Relaxed structures: P-43m Cu3VS4(110) on P2/c InNbO4(010)

2 cells of Cu3VS4(110) on 3 of InNbO4(010), with [001] along [001]; the film is strained by −2.8% and −4.6% in the plane and +3.0% along its normal. The learned potential PET-MAD placed the film on the substrate, for up to three pairs of terminations. DFT then relaxed up to 6 Å on each side of the interface, with the rest of the substrate held and the rest of the film rigid, and the same atoms of each slab alone.

The interface (36 Cu, 24 In, 24 Nb, 96 O, 48 S and 12 V atoms), relaxed in r2SCAN+rVV10:
240
Lattice="0.092 5.1455 0 -14.5475 0 0 0 0 60.48" pbc="T T F"
O -10.959 0.301 6.904
O -6.109 0.301 6.904
O -1.26 0.301 6.904
O -13.249 2.284 6.907
O -8.399 2.284 6.907
O -3.55 2.284 6.907
In -9.634 3.867 7.49
In -4.785 3.867 7.49
In 0.065 3.867 7.49
Nb -12.105 1.291 7.998
Nb -7.256 1.291 7.998
Nb -2.406 1.291 7.998
O -11.014 2.829 8.562
O -6.165 2.829 8.562
O -1.316 2.829 8.562
O -13.097 4.896 8.562
O -8.247 4.896 8.562
O -3.398 4.896 8.562
O -11.061 0.286 9.702
O -6.212 0.286 9.702
O -1.363 0.286 9.702
O -13.138 2.29 9.702
O -8.289 2.29 9.702
O -3.44 2.29 9.702
Nb -12.053 3.861 10.191
Nb -7.204 3.861 10.191
Nb -2.355 3.861 10.191
In -9.675 1.287 10.941
In -4.826 1.287 10.941
In 0.023 1.287 10.941
O -10.809 3.071 11.347
O -5.96 3.071 11.347
O -1.111 3.071 11.347
O -13.301 4.646 11.347
O -8.452 4.646 11.347
O -3.603 4.646 11.347
O -10.857 0.507 12.686
O -6.007 0.507 12.686
O -1.158 0.507 12.686
O -13.343 2.065 12.686
O -8.494 2.065 12.686
O -3.645 2.065 12.686
In -9.629 3.859 13.058
In -4.78 3.859 13.058
In 0.069 3.859 13.058
Nb -12.1 1.286 13.865
Nb -7.251 1.286 13.865
Nb -2.402 1.286 13.865
O -11.026 2.887 14.31
O -6.176 2.887 14.31
O -1.327 2.887 14.31
O -13.082 4.831 14.31
O -8.233 4.831 14.31
O -3.384 4.831 14.31
O -11.072 0.314 15.484
O -6.223 0.314 15.484
O -1.373 0.314 15.484
O -13.128 2.259 15.484
O -8.279 2.259 15.484
O -3.43 2.259 15.484
Nb -12.054 3.859 15.93
Nb -7.205 3.859 15.93
Nb -2.356 3.859 15.93
In -9.675 1.286 16.737
In -4.826 1.286 16.737
In 0.023 1.286 16.737
O -10.811 3.08 17.108
O -5.961 3.08 17.108
O -1.112 3.08 17.108
O -13.297 4.638 17.108
O -8.448 4.638 17.108
O -3.599 4.638 17.108
O -10.857 0.507 18.469
O -6.007 0.507 18.469
O -1.158 0.507 18.469
O -13.343 2.065 18.469
O -8.494 2.065 18.469
O -3.645 2.065 18.469
In -9.629 3.859 18.841
In -4.78 3.859 18.841
In 0.069 3.859 18.841
Nb -12.1 1.286 19.648
Nb -7.251 1.286 19.648
Nb -2.402 1.286 19.648
O -11.026 2.887 20.093
O -6.176 2.887 20.093
O -1.327 2.887 20.093
O -13.082 4.831 20.093
O -8.233 4.831 20.093
O -3.384 4.831 20.093
O -11.072 0.314 21.268
O -6.223 0.314 21.268
O -1.373 0.314 21.268
O -13.128 2.259 21.268
O -8.279 2.259 21.268
O -3.43 2.259 21.268
Nb -12.054 3.859 21.713
Nb -7.205 3.859 21.713
Nb -2.356 3.859 21.713
In -9.675 1.286 22.52
In -4.826 1.286 22.52
In 0.023 1.286 22.52
O -10.811 3.08 22.892
O -5.961 3.08 22.892
O -1.112 3.08 22.892
O -13.297 4.638 22.892
O -8.448 4.638 22.892
O -3.599 4.638 22.892
O -10.863 0.473 24.234
O -5.996 0.517 24.233
O -13.351 2.056 24.24
O -8.501 2.085 24.229
O -1.161 0.52 24.269
O -3.631 2.075 24.256
In 0.031 3.847 24.612
In -9.615 3.858 24.63
In -4.756 3.877 24.634
Nb -12.144 1.212 25.391
Nb -7.221 1.337 25.393
Nb -2.407 1.299 25.451
O -6.192 2.938 25.84
O -13.062 4.742 25.835
O -10.99 2.781 25.871
O -1.333 2.898 25.901
O -8.256 4.915 25.866
O -3.38 4.867 25.903
O -11.075 0.208 27.034
O -6.218 0.386 27.007
O -13.137 2.148 27.022
O -8.273 2.35 27.042
O -1.318 0.294 27.091
O -3.458 2.312 27.059
Nb -12.015 3.734 27.455
Nb -7.229 3.954 27.536
Nb -2.317 3.864 27.579
In -9.672 1.282 28.084
In -4.888 1.387 28.215
In -14.499 1.24 28.328
O -5.935 3.191 28.608
O -13.271 4.493 28.617
O -10.892 2.859 28.711
O -1.247 2.901 28.689
O -8.417 4.831 28.659
O -3.466 4.86 28.737
Cu -12.36 3.732 30.237
Cu -4.45 4.636 30.366
S -6.289 0.967 30.471
S -13.283 1.547 30.519
V -13.495 0.185 32.242
S -0.689 4.189 32.175
Cu -6.189 2.348 32.251
S -4.324 3.642 32.306
S -7.96 3.739 32.299
S -11.616 4.024 32.319
V -6.154 4.913 32.298
Cu -13.539 2.766 32.418
S -6.218 1.069 34.089
S -13.511 1.36 34.139
Cu -7.964 4.921 34.222
Cu -4.282 4.953 34.194
Cu -0.654 5.125 34.223
Cu -11.723 0.038 34.288
S -9.806 1.204 34.358
S -2.616 1.215 34.355
S -0.679 3.858 36.143
Cu -9.821 2.529 36.171
Cu -2.505 2.535 36.174
S -7.975 3.806 36.199
S -11.614 3.888 36.159
S -4.315 3.853 36.184
V -9.764 5.102 36.174
V -2.499 5.109 36.167
S -9.849 1.21 37.989
S -2.575 1.21 37.989
Cu -11.579 5.042 38.12
Cu -7.941 5.039 38.102
Cu -4.305 5.042 38.12
Cu -0.667 5.039 38.102
S -13.487 1.21 38.237
S -6.213 1.21 38.237
Cu -13.442 2.534 40.058
Cu -6.169 2.534 40.058
S -11.607 3.84 40.056
S -4.333 3.84 40.056
S -7.962 3.873 40.057
S -0.688 3.873 40.057
V -13.409 5.114 40.057
V -6.135 5.114 40.057
S -13.486 1.21 41.879
S -6.212 1.21 41.879
Cu -11.578 5.039 41.992
Cu -7.942 5.042 42.01
Cu -4.304 5.039 41.992
Cu -0.668 5.042 42.01
S -9.85 1.21 42.127
S -2.576 1.21 42.127
Cu -9.806 2.534 43.948
Cu -2.532 2.534 43.948
S -7.97 3.84 43.946
S -0.696 3.84 43.946
S -11.599 3.873 43.947
S -4.325 3.873 43.947
V -9.772 5.114 43.947
V -2.498 5.114 43.947
S -9.849 1.21 45.769
S -2.575 1.21 45.769
Cu -11.579 5.042 45.9
Cu -7.941 5.039 45.882
Cu -4.305 5.042 45.9
Cu -0.667 5.039 45.882
S -13.487 1.21 46.017
S -6.213 1.21 46.017
Cu -13.442 2.534 47.838
Cu -6.169 2.534 47.838
S -11.607 3.84 47.835
S -4.333 3.84 47.835
S -7.962 3.873 47.837
S -0.688 3.873 47.837
V -13.409 5.114 47.837
V -6.135 5.114 47.837
S -13.491 1.208 49.652
S -6.217 1.208 49.652
Cu -11.595 4.995 49.803
Cu -4.322 4.995 49.803
Cu -7.976 5.067 49.769
Cu -0.702 5.067 49.769
S -9.894 1.215 49.963
S -2.62 1.215 49.963
S -7.918 3.79 51.643
S -0.644 3.79 51.643
Cu -9.789 2.521 51.807
Cu -2.515 2.521 51.807
S -11.576 3.903 51.797
S -4.303 3.903 51.797
V -9.79 5.093 51.768
V -2.516 5.093 51.768
Cu -7.845 0.171 53.185
Cu -0.572 0.171 53.185
S -9.728 1.17 53.615
S -2.454 1.17 53.615

The strained slab of P-43m Cu3VS4(110) alone (36 Cu, 48 S and 12 V atoms), relaxed in r2SCAN+rVV10:
96
Lattice="0.092 5.1455 0 -14.5475 0 0 0 0 36" pbc="T T F"
S -5.083 0.927 6.495
S -12.998 1.414 6.538
Cu -3.21 4.968 7.396
S -7.695 3.821 7.787
S -0.94 4.312 7.821
Cu -6.006 2.339 8.033
V -13.59 0.148 8.134
Cu -13.853 2.766 8.168
V -5.83 4.913 8.151
S -11.805 3.932 8.324
Cu -11.444 1.721 8.403
S -4.224 3.518 8.711
Cu -8.046 4.873 9.81
S -6.346 1.104 9.9
S -13.752 1.352 10.019
Cu -0.827 5.015 10.002
S -9.897 1.202 10.101
Cu -11.923 0.009 10.22
S -2.72 1.168 10.28
Cu -4.487 5.019 10.367
S -8.006 3.859 11.939
Cu -9.814 2.521 11.98
Cu -2.495 2.506 12.046
S -0.694 3.838 11.99
S -11.616 3.878 12.049
V -9.791 5.118 11.984
V -2.524 5.066 12.074
S -4.337 3.777 12.18
S -9.845 1.207 13.849
S -2.571 1.207 13.849
Cu -11.575 5.039 13.98
Cu -7.937 5.036 13.962
Cu -4.301 5.039 13.98
Cu -0.663 5.036 13.962
S -13.483 1.208 14.097
S -6.209 1.208 14.097
Cu -13.438 2.531 15.918
Cu -6.164 2.531 15.918
S -11.603 3.837 15.915
S -4.329 3.837 15.915
S -7.958 3.87 15.917
S -0.684 3.87 15.917
V -13.405 5.111 15.917
V -6.131 5.111 15.917
S -13.482 1.207 17.739
S -6.208 1.207 17.739
Cu -11.574 5.036 17.852
Cu -7.938 5.039 17.87
Cu -4.3 5.036 17.852
Cu -0.664 5.039 17.87
S -9.846 1.208 17.987
S -2.572 1.208 17.987
Cu -9.801 2.531 19.808
Cu -2.527 2.531 19.808
S -7.966 3.837 19.805
S -0.692 3.837 19.805
S -11.595 3.87 19.807
S -4.321 3.87 19.807
V -9.768 5.111 19.807
V -2.494 5.111 19.807
S -9.845 1.207 21.629
S -2.571 1.207 21.629
Cu -7.937 5.036 21.742
Cu -0.663 5.036 21.742
Cu -11.575 5.039 21.76
Cu -4.301 5.039 21.76
S -13.483 1.208 21.877
S -6.209 1.208 21.877
Cu -13.438 2.531 23.698
Cu -6.164 2.531 23.698
S -11.603 3.837 23.695
S -4.329 3.837 23.695
S -7.958 3.87 23.697
S -0.684 3.87 23.697
V -13.405 5.111 23.697
V -6.131 5.111 23.697
S -13.487 1.205 25.512
S -6.213 1.205 25.512
Cu -7.972 5.065 25.629
Cu -0.698 5.065 25.629
Cu -11.591 4.992 25.663
Cu -4.317 4.992 25.663
S -9.89 1.213 25.823
S -2.616 1.213 25.823
S -7.914 3.787 27.503
S -0.64 3.787 27.503
V -9.786 5.09 27.628
V -2.512 5.09 27.628
Cu -9.785 2.518 27.667
Cu -2.511 2.518 27.667
S -11.572 3.9 27.656
S -4.298 3.9 27.656
Cu -7.841 0.168 29.045
Cu -0.568 0.168 29.045
S -9.723 1.167 29.475
S -2.45 1.167 29.475
